Relaxed structures: Au

In pure Au, one Au atom in 54 was replaced by Zn or Sn. All runs used one cell of 54 atoms, in which the atoms and the lattice relaxed.

Au (Im-3m), relaxed in HISS:
{"group": "Im-3m", "cell": {"a": 3.275}, "sites": [["Au", "2a", 0, 0, 0]]}

Zn substituting for Au in Au (Im-3m), 1 in 54, relaxed in r2SCAN:
{"group": "Pm-3m", "cell": {"a": 9.815}, "sites": [["Au", "1b", 0.5, 0.5, 0.5], ["Au", "6e", 0, 0, 0.3372], ["Au", "6f", 0.1666, 0.5, 0.5], ["Au", "8g", 0.1608, 0.1608, 0.1608], ["Au", "8g", 0.3322, 0.3322, 0.3322], ["Au", "12i", 0, 0.3324, 0.3324], ["Au", "12j", 0.1678, 0.1678, 0.5], ["Zn", "1a", 0, 0, 0]]}

Zn substituting for Au in Au (Im-3m), 1 in 54, relaxed in PBEsol:
{"group": "Pm-3m", "cell": {"a": 9.714}, "sites": [["Au", "1b", 0.5, 0.5, 0.5], ["Au", "6e", 0, 0, 0.3367], ["Au", "6f", 0.1665, 0.5, 0.5], ["Au", "8g", 0.1617, 0.1617, 0.1617], ["Au", "8g", 0.3323, 0.3323, 0.3323], ["Au", "12i", 0, 0.3325, 0.3325], ["Au", "12j", 0.1675, 0.1675, 0.5], ["Zn", "1a", 0, 0, 0]]}

Zn substituting for Au in Au (Im-3m), 1 in 54, relaxed in HSE06:
{"group": "Pm-3m", "cell": {"a": 9.818}, "sites": [["Au", "1b", 0.5, 0.5, 0.5], ["Au", "6e", 0, 0, 0.3363], ["Au", "6f", 0.1666, 0.5, 0.5], ["Au", "8g", 0.162, 0.162, 0.162], ["Au", "8g", 0.3324, 0.3324, 0.3324], ["Au", "12i", 0, 0.3326, 0.3326], ["Au", "12j", 0.1674, 0.1674, 0.5], ["Zn", "1a", 0, 0, 0]]}

Zn substituting for Au in Au (Im-3m), 1 in 54, relaxed in HISS:
{"group": "Pm-3m", "cell": {"a": 9.808}, "sites": [["Au", "1b", 0.5, 0.5, 0.5], ["Au", "6e", 0, 0, 0.3364], ["Au", "6f", 0.1667, 0.5, 0.5], ["Au", "8g", 0.1618, 0.1618, 0.1618], ["Au", "8g", 0.3323, 0.3323, 0.3323], ["Au", "12i", 0, 0.3326, 0.3326], ["Au", "12j", 0.1674, 0.1674, 0.5], ["Zn", "1a", 0, 0, 0]]}

Sn substituting for Au in Au (Im-3m), 1 in 54, relaxed in r2SCAN:
{"group": "Pm-3m", "cell": {"a": 9.847}, "sites": [["Au", "1b", 0.5, 0.5, 0.5], ["Au", "6e", 0, 0, 0.3362], ["Au", "6f", 0.1668, 0.5, 0.5], ["Au", "8g", 0.1686, 0.1686, 0.1686], ["Au", "8g", 0.3344, 0.3344, 0.3344], ["Au", "12i", 0, 0.3342, 0.3342], ["Au", "12j", 0.1675, 0.1675, 0.5], ["Sn", "1a", 0, 0, 0]]}

Sn substituting for Au in Au (Im-3m), 1 in 54, relaxed in PBEsol:
{"group": "Pm-3m", "cell": {"a": 9.745}, "sites": [["Au", "1b", 0.5, 0.5, 0.5], ["Au", "6e", 0, 0, 0.3358], ["Au", "6f", 0.1665, 0.5, 0.5], ["Au", "8g", 0.1686, 0.1686, 0.1686], ["Au", "8g", 0.3345, 0.3345, 0.3345], ["Au", "12i", 0, 0.3342, 0.3342], ["Au", "12j", 0.1673, 0.1673, 0.5], ["Sn", "1a", 0, 0, 0]]}

Sn substituting for Au in Au (Im-3m), 1 in 54, relaxed in HSE06:
{"group": "Pm-3m", "cell": {"a": 9.85}, "sites": [["Au", "1b", 0.5, 0.5, 0.5], ["Au", "6e", 0, 0, 0.336], ["Au", "6f", 0.1671, 0.5, 0.5], ["Au", "8g", 0.1683, 0.1683, 0.1683], ["Au", "8g", 0.3342, 0.3342, 0.3342], ["Au", "12i", 0, 0.3344, 0.3344], ["Au", "12j", 0.1674, 0.1674, 0.5], ["Sn", "1a", 0, 0, 0]]}

Sn substituting for Au in Au (Im-3m), 1 in 54, relaxed in HISS:
{"group": "Pm-3m", "cell": {"a": 9.839}, "sites": [["Au", "1b", 0.5, 0.5, 0.5], ["Au", "6e", 0, 0, 0.3363], ["Au", "6f", 0.1673, 0.5, 0.5], ["Au", "8g", 0.1679, 0.1679, 0.1679], ["Au", "8g", 0.334, 0.334, 0.334], ["Au", "12i", 0, 0.3343, 0.3343], ["Au", "12j", 0.1675, 0.1675, 0.5], ["Sn", "1a", 0, 0, 0]]}
